Relaxed surfaces of Cu7Al2O10 (C2/m)

Miller indices refer to the conventional cell with roughly a = 47.5 Å, b = 2.9 Å, c = 5.7 Å, beta = 93.5°. A slab's termination, or an adsorbate's site, needn't be the most stable one. Unless it was free, the lattice is the bulk crystal's, which may come from another functional.

A (100) slab (4 Al, 14 Cu and 20 O atoms, net moment 1.1 μB), relaxed in PBEsol:
38
Lattice="2.8972 0 0 0 5.7843 0 0 0 35.8306" pbc="T T F"
O 0 0.122 7.047
O 0 3.493 7.12
Al 1.449 4.723 7.448
Al 0 1.794 7.688
O 1.449 1.775 8.647
O 1.449 4.797 9.374
Cu 0 3.784 10.209
Cu 1.449 0.849 10.277
O 1.449 2.766 11.023
O 1.449 0.43 12.139
Cu 1.449 2.244 12.833
Cu 0 5.129 12.815
O 1.449 4.051 13.503
O 1.449 1.808 14.704
Cu 0 0.72 15.362
Cu 1.449 3.618 15.375
O 1.449 5.424 16.033
O 1.449 3.187 17.255
Cu 0 2.103 17.915
Cu 1.449 4.995 17.915
O 1.449 1.019 18.576
O 1.449 4.566 19.798
Cu 1.449 0.589 20.455
Cu 0 3.487 20.469
O 1.449 2.398 21.127
O 1.449 0.155 22.328
Cu 1.449 1.962 22.998
Cu 0 4.862 23.016
O 1.449 3.777 23.691
O 1.449 1.44 24.808
Cu 0 0.422 25.622
Cu 1.449 3.357 25.554
O 1.449 5.193 26.457
O 1.449 2.431 27.184
Al 0 2.412 28.143
Al 1.449 5.268 28.382
O 0 0.713 28.711
O 0 4.084 28.784

A (100) slab with Cu14O14 beyond the crystal's formula (4 Al, 28 Cu and 34 O atoms, net moment 1.2 μB), relaxed in PBEsol:
66
Lattice="2.8972 0 0 0 5.7843 0 0 0 54.5957" pbc="T T F"
O 0 3.996 7.466
Cu 1.449 2.922 7.999
Cu 0 5.711 8.052
O 0 1.743 8.55
O 0 5.377 10.056
Cu 0 1.409 10.52
Cu 1.449 4.307 10.654
O 0 3.185 11.212
O 0 1.017 12.45
Cu 0 2.81 13.11
Cu 1.449 5.716 13.111
O 0 4.621 13.759
O 0 2.394 14.988
Cu 1.449 1.309 15.649
Cu 0 4.2 15.648
O 0 0.224 16.309
O 0 3.771 17.53
Cu 1.449 2.69 18.202
Cu 0 5.577 18.188
O 0 1.602 18.86
O 0 5.14 20.059
Cu 0 1.164 20.731
Cu 1.449 4.063 20.751
O 0 2.98 21.428
O 0 0.623 22.528
Cu 0 2.573 23.29
Cu 1.449 5.413 23.367
O 0 4.435 24.234
O 0 1.607 24.896
Al 1.449 1.61 25.86
Al 0 4.504 26.174
O 1.449 3.301 26.404
O 1.449 5.74 26.493
O 0 1.883 28.103
O 0 4.322 28.192
Al 1.449 3.12 28.421
Al 0 0.228 28.736
O 1.449 0.232 29.699
O 1.449 3.188 30.362
Cu 0 2.21 31.229
Cu 1.449 5.05 31.306
O 1.449 1.216 32.068
O 1.449 4.643 33.168
Cu 0 3.56 33.845
Cu 1.449 0.675 33.865
O 1.449 2.483 34.537
O 1.449 0.237 35.736
Cu 1.449 2.046 36.408
Cu 0 4.933 36.394
O 1.449 3.852 37.065
O 1.449 1.615 38.287
Cu 0 0.53 38.946
Cu 1.449 3.423 38.947
O 1.449 5.229 39.608
O 1.449 3.002 40.837
Cu 0 1.907 41.485
Cu 1.449 4.813 41.486
O 1.449 0.822 42.146
O 1.449 4.438 43.383
Cu 0 3.316 43.942
Cu 1.449 0.43 44.075
O 1.449 2.246 44.54
O 1.449 0.096 46.046
Cu 1.449 1.912 46.544
Cu 0 4.701 46.597
O 1.449 3.627 47.129

A (100) slab with Cu10O10 beyond the crystal's formula (4 Al, 24 Cu and 30 O atoms, net moment 1.1 μB), relaxed in PBEsol:
58
Lattice="2.8972 0 0 0 5.7843 0 0 0 48.9945" pbc="T T F"
O 0 5.381 7.217
Cu 1.449 4.307 7.749
Cu 0 1.312 7.801
O 0 3.128 8.3
O 0 0.981 9.806
Cu 0 2.797 10.27
Cu 1.449 5.695 10.404
O 0 4.573 10.961
O 0 2.405 12.197
Cu 1.449 1.321 12.861
Cu 0 4.198 12.86
O 0 0.226 13.508
O 0 3.776 14.736
Cu 1.449 2.695 15.407
Cu 0 5.583 15.392
O 0 1.607 16.065
O 0 5.144 17.264
Cu 0 1.167 17.934
Cu 1.449 4.067 17.955
O 0 2.983 18.633
O 0 0.627 19.731
Cu 0 2.574 20.494
Cu 1.449 5.415 20.568
O 0 4.436 21.434
O 0 1.606 22.099
Al 1.449 1.611 23.063
Al 0 4.504 23.374
O 1.449 3.302 23.602
O 1.449 5.74 23.696
O 0 1.883 25.299
O 0 4.321 25.392
Al 1.449 3.12 25.62
Al 0 0.228 25.932
O 1.449 0.233 26.895
O 1.449 3.187 27.56
Cu 0 2.208 28.427
Cu 1.449 5.049 28.501
O 1.449 1.212 29.264
O 1.449 4.64 30.361
Cu 0 3.556 31.039
Cu 1.449 0.672 31.061
O 1.449 2.479 31.731
O 1.449 0.232 32.929
Cu 1.449 2.04 33.603
Cu 0 4.928 33.587
O 1.449 3.847 34.259
O 1.449 1.613 35.487
Cu 0 0.518 36.134
Cu 1.449 3.425 36.135
O 1.449 5.218 36.797
O 1.449 3.05 38.034
Cu 0 1.928 38.591
Cu 1.449 4.826 38.724
O 1.449 0.858 39.188
O 1.449 4.495 40.694
Cu 1.449 0.526 41.193
Cu 0 3.316 41.245
O 1.449 2.242 41.777
